Relaxed structures: P-4m2 AlInP2(100) [zincblende (110)] on P-3m1 La2O3(0001)

6 cells of AlInP2(100) on 10 of La2O3(0001), with [011] along [1-100]; the film is strained by +0.0% and −2.3% in the plane and +1.1% along its normal. The learned potential PET-MAD placed the film on the substrate, for up to three pairs of terminations. DFT then relaxed up to 6 Å on each side of the interface, with the rest of the substrate held and the rest of the film rigid, and the same atoms of each slab alone.

The interface (30 Al, 30 In, 60 La, 90 O and 60 P atoms), relaxed in r2SCAN+rVV10:
270
Lattice="0 6.7967 0 -19.6205 0 0 0 0 50.4" pbc="T T F"
O -15.698 2.262 6.747
O -11.774 2.262 6.747
O -7.849 2.262 6.747
O -3.925 2.262 6.747
O -0.001 2.262 6.747
O -17.66 5.66 6.747
O -13.736 5.66 6.747
O -9.812 5.66 6.747
O -5.888 5.66 6.747
O -1.963 5.66 6.747
La -17.661 1.127 7.375
La -13.737 1.127 7.375
La -9.813 1.127 7.375
La -5.889 1.127 7.375
La -1.965 1.127 7.375
La -15.699 4.525 7.375
La -11.775 4.525 7.375
La -7.851 4.525 7.375
La -3.927 4.525 7.375
La -0.003 4.525 7.375
O -19.618 0.007 8.91
O -15.694 0.007 8.91
O -11.77 0.007 8.91
O -7.846 0.007 8.91
O -3.922 0.007 8.91
O -17.656 3.405 8.91
O -13.732 3.405 8.91
O -9.808 3.405 8.91
O -5.883 3.405 8.91
O -1.959 3.405 8.91
La -15.699 2.263 10.404
La -11.775 2.263 10.404
La -7.851 2.263 10.404
La -3.927 2.263 10.404
La -0.003 2.263 10.404
La -17.661 5.662 10.404
La -13.737 5.662 10.404
La -9.813 5.662 10.404
La -5.889 5.662 10.404
La -1.965 5.662 10.404
O -17.656 1.134 11.077
O -13.732 1.134 11.077
O -9.808 1.134 11.077
O -5.884 1.134 11.077
O -1.96 1.134 11.077
O -19.619 4.532 11.077
O -15.694 4.532 11.077
O -11.77 4.532 11.077
O -7.846 4.532 11.077
O -3.922 4.532 11.077
O -15.696 2.266 12.843
O -11.772 2.266 12.843
O -7.848 2.266 12.843
O -3.924 2.266 12.843
O 0 2.266 12.843
O -17.659 5.664 12.843
O -13.734 5.664 12.843
O -9.81 5.664 12.843
O -5.886 5.664 12.843
O -1.962 5.664 12.843
La -17.659 1.133 13.501
La -13.734 1.133 13.501
La -9.81 1.133 13.501
La -5.886 1.133 13.501
La -1.962 1.133 13.501
La -15.696 4.531 13.501
La -11.772 4.531 13.501
La -7.848 4.531 13.501
La -3.924 4.531 13.501
La 0 4.531 13.501
O -15.696 0 14.992
O -11.772 0 14.992
O -7.848 0 14.992
O -3.924 0 14.992
O 0 0 14.992
O -17.659 3.398 14.992
O -13.734 3.398 14.992
O -9.81 3.398 14.992
O -5.886 3.398 14.992
O -1.962 3.398 14.992
La -15.696 2.266 16.482
La -11.772 2.266 16.482
La -7.848 2.266 16.482
La -3.924 2.266 16.482
La 0 2.266 16.482
La -17.659 5.664 16.482
La -13.734 5.664 16.482
La -9.81 5.664 16.482
La -5.886 5.664 16.482
La -1.962 5.664 16.482
O -17.659 1.133 17.141
O -13.734 1.133 17.141
O -9.81 1.133 17.141
O -5.886 1.133 17.141
O -1.962 1.133 17.141
O -15.696 4.531 17.141
O -11.772 4.531 17.141
O -7.848 4.531 17.141
O -3.924 4.531 17.141
O 0 4.531 17.141
O -15.685 2.242 18.888
O -3.882 2.181 18.938
O -17.727 5.654 18.855
O -7.858 2.2 18.982
O -11.742 2.364 18.996
O -0.064 2.352 19.025
O -9.757 5.586 18.975
O -1.923 5.63 18.96
O -13.804 5.739 18.991
O -5.876 5.679 19.049
La -17.632 1.114 19.608
La -13.718 1.218 19.614
La -5.865 1.209 19.604
La -7.787 4.442 19.591
La -15.801 4.509 19.628
La -3.872 4.45 19.588
La -19.565 4.609 19.624
La -11.84 4.662 19.602
La -9.935 1.062 19.656
La -1.903 1.07 19.685
O -11.76 0.109 20.875
O -19.49 0.329 21.03
O -5.625 3.48 21.015
O -14.192 3.699 21.119
O -17.383 3.002 21.268
O -16.358 6.43 21.368
O -3.578 6.045 21.504
O -2.369 2.663 21.698
O -8.078 5.604 21.732
O -9.493 2.323 21.774
O -6.064 0.729 21.943
O -11.575 4.191 22.049
O -13.944 1.06 22.069
O -0.076 4.477 22.091
La -5.732 5.297 22.442
La -13.514 5.53 22.415
La -19.55 2.204 22.474
La -11.97 1.975 22.749
La -15.621 2.396 22.778
La -4.383 2.041 22.898
La -17.999 5.952 22.88
La -2.054 5.158 23.041
La -8.181 0.985 23.074
La -9.607 4.538 23.07
O -17.542 1.484 23.914
O -10.338 6.615 23.852
O -0.526 6.75 23.907
O -13.755 3.681 23.974
O -4.115 4.158 23.972
O -6.694 2.38 24.09
P -13.329 0.108 25.2
P -3.54 0.295 25.228
P -16.583 4.568 25.173
P -9.956 2.54 25.305
P -0.51 2.879 25.289
P -6.97 5.262 25.251
Al -10.942 0.311 25.444
Al -1.146 0.604 25.424
Al -17.77 2.452 25.402
Al -14.194 4.578 25.434
Al -7.473 2.974 25.541
Al -4.564 4.962 25.503
In -14.256 1.323 27.241
In -17.486 5.854 27.23
P -16.797 1.489 27.349
In -4.382 1.459 27.338
In -10.919 3.7 27.356
P -3.762 3.897 27.44
In -1.243 3.91 27.433
In -7.742 6.22 27.436
P -0.379 6.254 27.378
P -6.888 1.771 27.478
P -13.442 3.708 27.46
P -10.242 6.123 27.452
P -13.39 0.24 29.379
P -3.503 0.289 29.396
Al -11.02 0.359 29.431
Al -1.123 0.405 29.411
P -10.061 2.526 29.415
Al -17.503 2.574 29.37
P -0.269 2.601 29.378
P -16.625 4.767 29.363
Al -14.248 4.836 29.396
P -6.817 4.894 29.387
Al -4.451 4.924 29.443
Al -7.693 2.705 29.467
In -14.254 1.486 31.426
In -4.443 1.486 31.426
P -16.775 1.615 31.425
P -6.964 1.615 31.425
In -10.983 3.751 31.426
In -1.173 3.751 31.426
P -13.505 3.88 31.425
P -3.694 3.88 31.425
In -17.524 6.017 31.426
In -7.713 6.017 31.426
P -10.235 6.146 31.425
P -0.424 6.146 31.425
P -13.341 0.281 33.447
P -3.53 0.281 33.447
Al -10.97 0.366 33.447
Al -1.16 0.366 33.447
P -10.07 2.547 33.447
P -0.26 2.547 33.447
Al -17.51 2.631 33.447
Al -7.7 2.631 33.447
P -16.611 4.813 33.447
P -6.8 4.813 33.447
Al -14.24 4.897 33.447
Al -4.43 4.897 33.447
In -14.254 1.486 35.468
In -4.443 1.486 35.468
P -16.775 1.615 35.467
P -6.964 1.615 35.467
In -10.983 3.751 35.468
In -1.173 3.751 35.468
P -13.505 3.88 35.467
P -3.694 3.88 35.467
In -17.524 6.017 35.468
In -7.713 6.017 35.468
P -10.235 6.146 35.467
P -0.424 6.146 35.467
P -13.341 0.281 37.489
P -3.53 0.281 37.489
Al -10.97 0.366 37.489
Al -1.16 0.366 37.489
P -10.07 2.547 37.489
P -0.26 2.547 37.489
Al -17.51 2.631 37.489
Al -7.7 2.631 37.489
P -16.611 4.813 37.489
P -6.8 4.813 37.489
Al -14.24 4.897 37.489
Al -4.43 4.897 37.489
In -14.265 1.502 39.475
In -4.455 1.502 39.475
P -16.791 1.642 39.524
P -6.981 1.642 39.524
In -10.995 3.768 39.475
In -1.185 3.768 39.475
P -13.521 3.907 39.524
P -3.711 3.907 39.524
In -17.535 6.033 39.475
In -7.725 6.033 39.475
P -10.251 6.173 39.524
P -0.441 6.173 39.524
P -13.352 0.303 41.528
P -3.541 0.303 41.528
P -10.082 2.569 41.528
P -0.271 2.569 41.528
P -16.622 4.835 41.528
P -6.811 4.835 41.528
Al -10.976 0.388 41.586
Al -1.166 0.388 41.586
Al -17.517 2.654 41.586
Al -7.706 2.654 41.586
Al -14.247 4.919 41.586
Al -4.436 4.919 41.586
In -14.504 1.825 43.123
In -4.694 1.825 43.123
In -11.234 4.09 43.123
In -1.424 4.09 43.123
In -17.774 6.356 43.123
In -7.964 6.356 43.123
P -16.9 1.789 43.704
P -7.09 1.789 43.704
P -13.63 4.054 43.704
P -3.82 4.054 43.704
P -10.36 6.32 43.704
P -0.549 6.32 43.704

The strained slab of P-4m2 AlInP2(100) [zincblende (110)] alone (30 Al, 30 In and 60 P atoms), relaxed in r2SCAN+rVV10:
120
Lattice="0 6.7967 0 -19.6205 0 0 0 0 32" pbc="T T F"
P -13.42 0.376 6.705
P -3.611 0.375 6.705
P -10.15 2.641 6.705
P -0.341 2.64 6.705
P -16.691 4.907 6.705
P -6.88 4.906 6.705
Al -11.199 0.671 7.389
Al -1.39 0.671 7.389
Al -17.741 2.937 7.391
Al -7.929 2.936 7.389
Al -14.47 5.203 7.39
Al -4.66 5.202 7.389
In -14.248 1.477 8.862
In -4.438 1.477 8.862
In -10.978 3.743 8.862
In -1.168 3.742 8.861
In -17.518 6.008 8.862
In -7.708 6.008 8.862
P -16.767 1.601 9.039
P -6.957 1.601 9.038
P -13.497 3.866 9.039
P -3.687 3.866 9.038
P -10.227 6.132 9.038
P -0.417 6.132 9.038
P -13.367 0.303 10.968
P -3.557 0.303 10.968
Al -10.991 0.383 11.029
Al -1.181 0.383 11.029
Al -17.531 2.649 11.029
P -10.097 2.569 10.968
Al -7.721 2.649 11.029
P -0.287 2.569 10.968
P -16.638 4.834 10.968
P -6.827 4.835 10.968
Al -14.261 4.914 11.029
Al -4.451 4.914 11.029
In -14.261 1.488 13.018
In -4.45 1.488 13.018
P -16.782 1.617 13.017
P -6.971 1.617 13.017
In -10.991 3.753 13.018
In -1.18 3.753 13.018
P -13.512 3.882 13.017
P -3.701 3.882 13.017
In -17.531 6.019 13.018
In -7.72 6.019 13.018
P -10.242 6.148 13.017
P -0.431 6.148 13.017
P -13.348 0.284 15.039
P -3.537 0.284 15.039
Al -10.977 0.368 15.038
Al -1.167 0.368 15.038
P -10.078 2.549 15.039
P -0.267 2.549 15.039
Al -17.517 2.633 15.038
Al -7.707 2.633 15.038
P -16.618 4.815 15.039
P -6.807 4.815 15.039
Al -14.247 4.899 15.038
Al -4.437 4.899 15.038
In -14.261 1.488 17.06
In -4.45 1.488 17.06
P -16.782 1.617 17.059
P -6.971 1.617 17.059
In -10.991 3.753 17.06
In -1.18 3.753 17.06
P -13.512 3.882 17.059
P -3.701 3.882 17.059
In -17.531 6.019 17.06
In -7.72 6.019 17.06
P -10.242 6.148 17.059
P -0.431 6.148 17.059
P -13.348 0.284 19.081
P -3.537 0.284 19.081
Al -10.977 0.368 19.081
Al -1.167 0.368 19.081
P -10.078 2.549 19.081
P -0.267 2.549 19.081
Al -17.517 2.633 19.081
Al -7.707 2.633 19.081
P -16.618 4.815 19.081
P -6.807 4.815 19.081
Al -14.247 4.899 19.081
Al -4.437 4.899 19.081
In -14.273 1.504 21.067
In -4.462 1.504 21.067
P -16.798 1.644 21.116
P -6.988 1.644 21.116
In -11.002 3.77 21.067
In -1.192 3.77 21.067
P -13.528 3.909 21.116
P -3.718 3.909 21.116
In -17.543 6.035 21.067
In -7.732 6.035 21.067
P -10.258 6.175 21.116
P -0.448 6.175 21.116
P -13.359 0.305 23.12
P -3.548 0.305 23.12
P -10.089 2.571 23.12
P -0.278 2.571 23.12
P -16.629 4.837 23.12
P -6.819 4.837 23.12
Al -10.983 0.39 23.178
Al -1.173 0.39 23.178
Al -17.524 2.656 23.178
Al -7.713 2.656 23.178
Al -14.254 4.921 23.178
Al -4.443 4.921 23.178
In -14.511 1.827 24.715
In -4.701 1.827 24.715
In -11.241 4.092 24.715
In -1.431 4.092 24.715
In -17.782 6.358 24.715
In -7.971 6.358 24.715
P -16.907 1.791 25.296
P -7.097 1.791 25.296
P -13.637 4.057 25.296
P -3.827 4.057 25.296
P -10.367 6.322 25.296
P -0.557 6.322 25.296

The interface (30 Al, 30 In, 60 La, 90 O and 60 P atoms), relaxed in r2SCAN+rVV10:
270
Lattice="0 6.7967 0 -19.6205 0 0 0 0 50.4" pbc="T T F"
O -15.698 2.262 6.595
O -11.774 2.262 6.595
O -7.849 2.262 6.595
O -3.925 2.262 6.595
O -0.001 2.262 6.595
O -17.66 5.66 6.595
O -13.736 5.66 6.595
O -9.812 5.66 6.595
O -5.888 5.66 6.595
O -1.963 5.66 6.595
La -17.661 1.127 7.223
La -13.737 1.127 7.223
La -9.813 1.127 7.223
La -5.889 1.127 7.223
La -1.965 1.127 7.223
La -15.699 4.525 7.223
La -11.775 4.525 7.223
La -7.851 4.525 7.223
La -3.927 4.525 7.223
La -0.003 4.525 7.223
O -19.618 0.007 8.758
O -15.694 0.007 8.758
O -11.77 0.007 8.758
O -7.846 0.007 8.758
O -3.922 0.007 8.758
O -17.656 3.405 8.758
O -13.732 3.405 8.758
O -9.808 3.405 8.758
O -5.883 3.405 8.758
O -1.959 3.405 8.758
La -15.699 2.263 10.252
La -11.775 2.263 10.252
La -7.851 2.263 10.252
La -3.927 2.263 10.252
La -0.003 2.263 10.252
La -17.661 5.662 10.252
La -13.737 5.662 10.252
La -9.813 5.662 10.252
La -5.889 5.662 10.252
La -1.965 5.662 10.252
O -17.656 1.134 10.926
O -13.732 1.134 10.926
O -9.808 1.134 10.926
O -5.884 1.134 10.926
O -1.96 1.134 10.926
O -19.619 4.532 10.926
O -15.694 4.532 10.926
O -11.77 4.532 10.926
O -7.846 4.532 10.926
O -3.922 4.532 10.926
O -15.696 2.266 12.692
O -11.772 2.266 12.692
O -7.848 2.266 12.692
O -3.924 2.266 12.692
O 0 2.266 12.692
O -17.659 5.664 12.692
O -13.734 5.664 12.692
O -9.81 5.664 12.692
O -5.886 5.664 12.692
O -1.962 5.664 12.692
La -17.659 1.133 13.35
La -13.734 1.133 13.35
La -9.81 1.133 13.35
La -5.886 1.133 13.35
La -1.962 1.133 13.35
La -15.696 4.531 13.35
La -11.772 4.531 13.35
La -7.848 4.531 13.35
La -3.924 4.531 13.35
La 0 4.531 13.35
O -15.696 0 14.84
O -11.772 0 14.84
O -7.848 0 14.84
O -3.924 0 14.84
O 0 0 14.84
O -17.659 3.398 14.84
O -13.734 3.398 14.84
O -9.81 3.398 14.84
O -5.886 3.398 14.84
O -1.962 3.398 14.84
La -15.696 2.266 16.331
La -11.772 2.266 16.331
La -7.848 2.266 16.331
La -3.924 2.266 16.331
La 0 2.266 16.331
La -17.659 5.664 16.331
La -13.734 5.664 16.331
La -9.81 5.664 16.331
La -5.886 5.664 16.331
La -1.962 5.664 16.331
O -17.659 1.133 16.989
O -13.734 1.133 16.989
O -9.81 1.133 16.989
O -5.886 1.133 16.989
O -1.962 1.133 16.989
O -15.696 4.531 16.989
O -11.772 4.531 16.989
O -7.848 4.531 16.989
O -3.924 4.531 16.989
O 0 4.531 16.989
O -19.516 2.304 18.743
O -1.966 5.638 18.746
O -7.891 2.161 18.788
O -11.768 2.278 18.844
O -3.903 2.346 18.775
O -13.737 5.628 18.791
O -17.655 5.728 18.797
O -5.891 5.764 18.811
O -15.755 2.182 18.868
O -9.867 5.54 18.889
La -1.895 1.16 19.395
La -7.729 4.443 19.413
La -3.945 4.588 19.45
La -9.852 1.024 19.464
La -17.744 1.12 19.514
La -13.731 1.086 19.469
La -5.817 1.254 19.493
La -15.755 4.492 19.476
La -11.857 4.525 19.513
La -0.004 4.563 19.452
O -5.91 3.542 20.616
O -0.293 0.008 20.919
O -3.515 0.344 20.931
O -11.912 0.161 20.959
O -1.572 3.202 21.062
O -14.205 3.326 21.052
O -17.817 3.795 21.085
O -15.373 6.405 21.229
O -8.068 6.066 21.346
O -9.469 2.474 21.451
O -5.941 0.956 22.03
O -3.828 4.527 22.033
O -11.707 4.114 22.079
O -17.681 1.132 22.158
La -3.957 2.224 22.317
La -1.956 5.849 22.381
La -15.585 2.017 22.484
La -19.613 2.385 22.514
La -13.709 5.303 22.536
La -5.848 5.399 22.451
La -9.542 4.777 22.565
La -17.543 5.604 22.621
La -11.544 1.721 22.704
La -7.957 1.432 22.86
O -13.567 0.966 23.39
O -7.227 3.804 23.424
O -19.608 4.935 23.383
O -2.336 1.151 23.574
O -15.914 4.046 23.632
O -9.94 6.779 23.704
P -3.066 4.962 25.25
P -16.226 0.615 25.282
P -6.042 0.785 25.262
P -9.632 3.131 25.305
In -3.412 0.651 25.429
P -12.761 5.087 25.409
P -19.153 2.661 25.481
In -16.678 3.134 25.497
In -7.094 3.163 25.508
In -0.544 4.899 25.511
In -13.766 0.574 25.553
In -10.344 5.652 25.58
P -12.625 1.994 27.336
P -19.176 6.401 27.344
Al -6.788 6.651 27.323
P -2.685 2.01 27.403
Al -10.247 2.115 27.356
Al -3.639 4.187 27.372
P -6.021 4.403 27.382
Al -16.808 6.515 27.38
P -9.188 6.788 27.428
Al -0.313 1.827 27.481
Al -13.438 4.209 27.451
P -15.794 4.374 27.45
P -16.017 0.704 29.408
In -13.491 0.829 29.416
P -6.167 0.756 29.431
In -3.646 0.821 29.42
P -9.479 3.037 29.413
In -16.737 3.106 29.424
In -6.951 3.149 29.399
P -12.686 5.245 29.443
P -2.928 5.207 29.412
In -0.404 5.311 29.443
In -10.169 5.45 29.383
P -19.242 2.928 29.456
P -12.565 2.047 31.44
Al -10.195 1.963 31.44
P -2.755 2.047 31.44
Al -0.384 1.963 31.44
Al -13.465 4.228 31.44
Al -3.654 4.228 31.44
P -15.835 4.313 31.44
P -6.025 4.313 31.44
Al -16.735 6.494 31.44
Al -6.925 6.494 31.44
P -19.105 6.578 31.44
P -9.295 6.578 31.44
P -15.999 0.714 33.461
P -6.189 0.714 33.461
In -13.478 0.843 33.462
In -3.668 0.843 33.462
P -19.269 2.979 33.461
P -9.459 2.979 33.461
In -16.748 3.109 33.462
In -6.938 3.109 33.462
P -12.729 5.245 33.461
P -2.919 5.245 33.461
In -10.208 5.374 33.462
In -0.398 5.374 33.462
P -12.565 2.047 35.482
Al -10.195 1.963 35.482
P -2.755 2.047 35.482
Al -0.384 1.963 35.482
Al -13.465 4.228 35.482
Al -3.654 4.228 35.482
P -15.835 4.313 35.482
P -6.025 4.313 35.482
Al -16.735 6.494 35.482
Al -6.925 6.494 35.482
P -19.105 6.578 35.482
P -9.295 6.578 35.482
P -15.999 0.714 37.503
P -6.189 0.714 37.503
In -13.478 0.843 37.504
In -3.668 0.843 37.504
P -19.269 2.979 37.503
P -9.459 2.979 37.503
In -16.748 3.109 37.504
In -6.938 3.109 37.504
P -12.729 5.245 37.503
P -2.919 5.245 37.503
In -10.208 5.374 37.504
In -0.398 5.374 37.504
Al -10.206 1.951 39.494
Al -0.396 1.951 39.494
Al -13.477 4.217 39.494
Al -3.666 4.217 39.494
Al -16.747 6.482 39.494
Al -6.936 6.482 39.494
P -12.584 2.029 39.553
P -2.774 2.029 39.553
P -15.854 4.294 39.553
P -6.044 4.294 39.553
P -19.124 6.56 39.553
P -9.314 6.56 39.553
P -15.98 0.73 41.487
P -6.17 0.73 41.487
P -19.251 2.995 41.487
P -9.44 2.995 41.487
P -12.71 5.261 41.487
P -2.9 5.261 41.487
In -13.46 0.856 41.662
In -3.65 0.856 41.662
In -16.73 3.122 41.662
In -6.92 3.122 41.662
In -10.19 5.388 41.662
In -0.38 5.388 41.662
Al -10.412 1.662 43.141
Al -0.601 1.662 43.141
Al -13.682 3.928 43.141
Al -3.871 3.928 43.141
Al -16.952 6.194 43.141
Al -7.141 6.194 43.141
P -12.632 1.958 43.823
P -2.822 1.958 43.823
P -15.902 4.224 43.823
P -6.092 4.224 43.823
P -19.172 6.489 43.823
P -9.362 6.489 43.823

The strained slab of P-4m2 AlInP2(100) [zincblende (110)] alone (30 Al, 30 In and 60 P atoms), relaxed in r2SCAN+rVV10:
120
Lattice="0 6.7967 0 -19.6205 0 0 0 0 32" pbc="T T F"
P -16.147 0.531 6.697
P -6.337 0.532 6.697
P -19.417 2.797 6.697
P -9.607 2.797 6.697
P -12.877 5.062 6.697
P -3.067 5.063 6.697
In -13.743 0.504 7.263
In -3.933 0.505 7.263
In -17.013 2.77 7.263
In -7.203 2.77 7.263
In -10.473 5.036 7.263
In -0.663 5.036 7.263
Al -10.222 1.948 8.815
Al -0.411 1.948 8.815
Al -13.492 4.213 8.815
Al -3.682 4.213 8.816
Al -16.762 6.479 8.815
Al -6.952 6.479 8.815
P -12.601 2.024 8.873
P -2.791 2.024 8.873
P -15.871 4.289 8.873
P -6.061 4.289 8.873
P -19.141 6.555 8.873
P -9.331 6.555 8.873
P -16.042 0.677 10.884
P -6.232 0.677 10.884
In -13.518 0.814 10.916
In -3.708 0.815 10.916
P -19.312 2.942 10.884
P -9.502 2.942 10.884
In -16.788 3.08 10.916
In -6.978 3.08 10.916
P -12.772 5.208 10.884
P -2.962 5.208 10.884
In -10.248 5.346 10.916
In -0.437 5.346 10.916
Al -10.228 1.949 12.916
Al -0.417 1.949 12.916
P -12.598 2.033 12.917
P -2.788 2.033 12.917
Al -13.498 4.214 12.916
Al -3.687 4.214 12.916
P -15.868 4.299 12.917
P -6.058 4.299 12.917
Al -16.768 6.48 12.916
Al -6.957 6.48 12.916
P -19.138 6.564 12.917
P -9.328 6.564 12.917
P -16.032 0.7 14.937
P -6.222 0.7 14.937
In -13.511 0.829 14.938
In -3.701 0.829 14.938
P -19.302 2.966 14.937
P -9.492 2.966 14.937
In -16.781 3.095 14.938
In -6.971 3.095 14.938
P -12.762 5.231 14.937
P -2.952 5.231 14.937
In -10.241 5.36 14.938
In -0.43 5.36 14.938
Al -10.228 1.949 16.959
Al -0.417 1.949 16.959
P -12.598 2.033 16.959
P -2.788 2.033 16.959
Al -13.498 4.214 16.959
Al -3.687 4.214 16.959
P -15.868 4.299 16.959
P -6.058 4.299 16.959
Al -16.768 6.48 16.959
Al -6.957 6.48 16.959
P -19.138 6.564 16.959
P -9.328 6.564 16.959
P -16.032 0.7 18.979
P -6.222 0.7 18.979
In -13.511 0.829 18.98
In -3.701 0.829 18.98
P -19.302 2.966 18.979
P -9.492 2.966 18.979
In -16.781 3.095 18.98
In -6.971 3.095 18.98
P -12.762 5.231 18.979
P -2.952 5.231 18.979
In -10.241 5.36 18.98
In -0.43 5.36 18.98
Al -10.239 1.937 20.97
Al -0.429 1.937 20.97
P -12.617 2.015 21.03
P -2.807 2.015 21.03
Al -13.509 4.203 20.97
Al -3.699 4.203 20.97
P -15.887 4.28 21.03
P -6.077 4.28 21.03
P -19.157 6.546 21.03
Al -16.78 6.468 20.97
P -9.347 6.546 21.03
Al -6.969 6.468 20.97
P -16.014 0.716 22.963
P -6.203 0.716 22.963
P -19.284 2.982 22.963
P -9.473 2.982 22.963
P -12.743 5.247 22.963
P -2.933 5.247 22.963
In -13.493 0.842 23.139
In -3.683 0.842 23.139
In -16.763 3.108 23.139
In -6.953 3.108 23.139
In -10.223 5.374 23.139
In -0.412 5.374 23.139
Al -10.445 1.648 24.617
Al -0.634 1.648 24.617
Al -13.715 3.914 24.617
Al -3.904 3.914 24.617
Al -16.985 6.179 24.617
Al -7.175 6.179 24.617
P -12.665 1.944 25.299
P -2.855 1.944 25.299
P -15.935 4.21 25.299
P -6.125 4.21 25.299
P -19.205 6.475 25.299
P -9.395 6.475 25.299
